Relaxed structures: Pm-3m ZrIr3(100) on Pm-3m TiIr3(100)

1 cell of ZrIr3(100) on 1 of TiIr3(100), with [001] along [010]; the film is strained by −2.6% and −2.6% in the plane and +2.2% along its normal. The learned potential PET-MAD placed the film on the substrate, for up to three pairs of terminations. DFT then relaxed up to 6 Å on each side of the interface, with the rest of the substrate held and the rest of the film rigid, and the same atoms of each slab alone.

The interface (18 Ir, 3 Ti and 3 Zr atoms), relaxed in r2SCAN+rVV10:
24
Lattice="3.8408 0 0 0 3.8408 0 0 0 34.56" pbc="T T F"
Ir 0.002 1.923 6.537
Ir 1.926 3.839 6.537
Ir 1.921 1.919 8.342
Ti 0.002 0.002 8.363
Ir 1.921 0 10.287
Ir 0.002 1.92 10.287
Ti 0.001 0 12.228
Ir 1.922 1.921 12.179
Ir 1.921 0 14.106
Ir 0.001 1.921 14.106
Ti 0.001 0 16.04
Ir 1.921 1.921 16.019
Ir 1.921 0.001 17.921
Ir 0.001 1.921 17.921
Ir 1.921 1.921 19.949
Zr 0.001 0 19.963
Ir 1.921 0.001 21.978
Ir 0.001 1.921 21.978
Zr 0 0.001 23.972
Ir 1.921 1.921 24.008
Ir 1.923 0 26.009
Ir 0.005 1.919 26.01
Zr 0.005 0 28.034
Ir 1.925 1.918 27.957

The slab of Pm-3m TiIr3(100) alone (9 Ir and 3 Ti atoms), relaxed in r2SCAN+rVV10:
12
Lattice="3.8408 0 0 0 3.8408 0 0 0 23.04" pbc="T T F"
Ir 0.002 1.923 6.766
Ir 1.926 3.839 6.766
Ti 0.002 0.002 8.593
Ir 1.921 1.919 8.571
Ir 1.921 0 10.517
Ir 0.002 1.92 10.516
Ti 0.001 0 12.379
Ir 1.922 1.92 12.425
Ir 1.921 0 14.363
Ir 0.001 1.92 14.363
Ti 3.84 3.84 16.117
Ir 1.923 1.921 16.227

The strained slab of Pm-3m ZrIr3(100) alone (9 Ir and 3 Zr atoms), relaxed in r2SCAN+rVV10:
12
Lattice="3.8408 0 0 0 3.8408 0 0 0 23.04" pbc="T T F"
Ir 1.917 0.002 6.461
Ir 3.838 1.923 6.461
Zr 3.838 0.003 8.448
Ir 1.917 1.923 8.447
Ir 1.917 0.003 10.458
Ir 3.838 1.923 10.458
Zr 3.837 0.004 12.452
Ir 1.917 1.923 12.488
Ir 1.919 0.003 14.489
Ir 0.001 1.922 14.49
Ir 1.921 1.921 16.437
Zr 0.001 0.003 16.514

The interface (18 Ir, 3 Ti and 3 Zr atoms), relaxed in r2SCAN+rVV10:
24
Lattice="3.8408 0 0 0 3.8408 0 0 0 35.84" pbc="T T F"
Ir 1.925 1.917 7.133
Ti 0.003 3.84 7.238
Ir 0.003 1.917 9.029
Ir 1.922 3.84 9.03
Ti 3.838 0 11.014
Ir 1.919 1.919 10.953
Ir 3.84 1.92 12.864
Ir 1.919 3.84 12.864
Ir 1.919 1.92 14.798
Ti 3.84 3.84 14.816
Ir 3.84 1.92 16.688
Ir 1.919 3.84 16.688
Ir 1.919 1.92 18.722
Zr 3.84 3.84 18.732
Ir 1.919 0 20.745
Ir 3.84 1.92 20.745
Zr 3.84 3.84 22.749
Ir 1.919 1.92 22.785
Ir 3.84 1.92 24.795
Ir 1.919 3.84 24.794
Zr 3.84 0.001 26.786
Ir 1.919 1.921 26.822
Ir 0 1.92 28.735
Ir 1.92 3.838 28.736

The slab of Pm-3m TiIr3(100) alone (9 Ir and 3 Ti atoms), relaxed in r2SCAN+rVV10:
12
Lattice="3.8408 0 0 0 3.8408 0 0 0 23.04" pbc="T T F"
Ir 1.925 1.917 6.772
Ti 0.003 3.84 6.877
Ir 0.003 1.917 8.668
Ir 1.922 3.84 8.669
Ir 1.919 1.919 10.592
Ti 3.838 0 10.653
Ir 3.84 1.92 12.507
Ir 1.919 3.84 12.507
Ti 3.839 3.84 14.448
Ir 1.919 1.92 14.457
Ir 3.84 1.92 16.281
Ir 1.919 3.84 16.281

The strained slab of Pm-3m ZrIr3(100) alone (9 Ir and 3 Zr atoms), relaxed in r2SCAN+rVV10:
12
Lattice="3.8408 0 0 0 3.8408 0 0 0 23.04" pbc="T T F"
Zr 3.839 0.003 6.56
Ir 1.918 1.921 6.591
Ir 1.918 0.002 8.541
Ir 3.839 1.923 8.541
Zr 3.838 0.002 10.559
Ir 1.918 1.923 10.565
Ir 1.918 0.002 12.572
Ir 3.838 1.923 12.573
Zr 3.839 0.004 14.564
Ir 1.918 1.923 14.599
Ir 1.919 0.001 16.514
Ir 3.84 1.923 16.513

The interface (18 Ir, 3 Ti and 3 Zr atoms), relaxed in r2SCAN+rVV10:
24
Lattice="3.8408 0 0 0 3.8408 0 0 0 35.84" pbc="T T F"
Ir 1.925 1.917 7.119
Ti 0.003 3.84 7.224
Ir 0.003 1.917 9.015
Ir 1.922 3.84 9.017
Ir 1.919 1.919 10.939
Ti 3.838 0 11
Ir 3.84 1.92 12.877
Ir 1.919 3.84 12.887
Ti 3.84 3.84 14.741
Ir 1.919 1.92 14.815
Ir 3.84 1.92 16.747
Ir 1.919 3.84 16.763
Ir 1.919 1.92 18.643
Ir 3.84 3.84 18.645
Ir 1.92 3.84 20.682
Zr 3.84 1.92 20.758
Ir 3.84 0 22.724
Ir 1.919 1.92 22.719
Zr 3.839 1.921 24.723
Ir 1.919 3.84 24.759
Ir 1.922 1.92 26.76
Ir 0.004 3.839 26.761
Ir 1.924 3.838 28.708
Zr 0.003 1.92 28.785
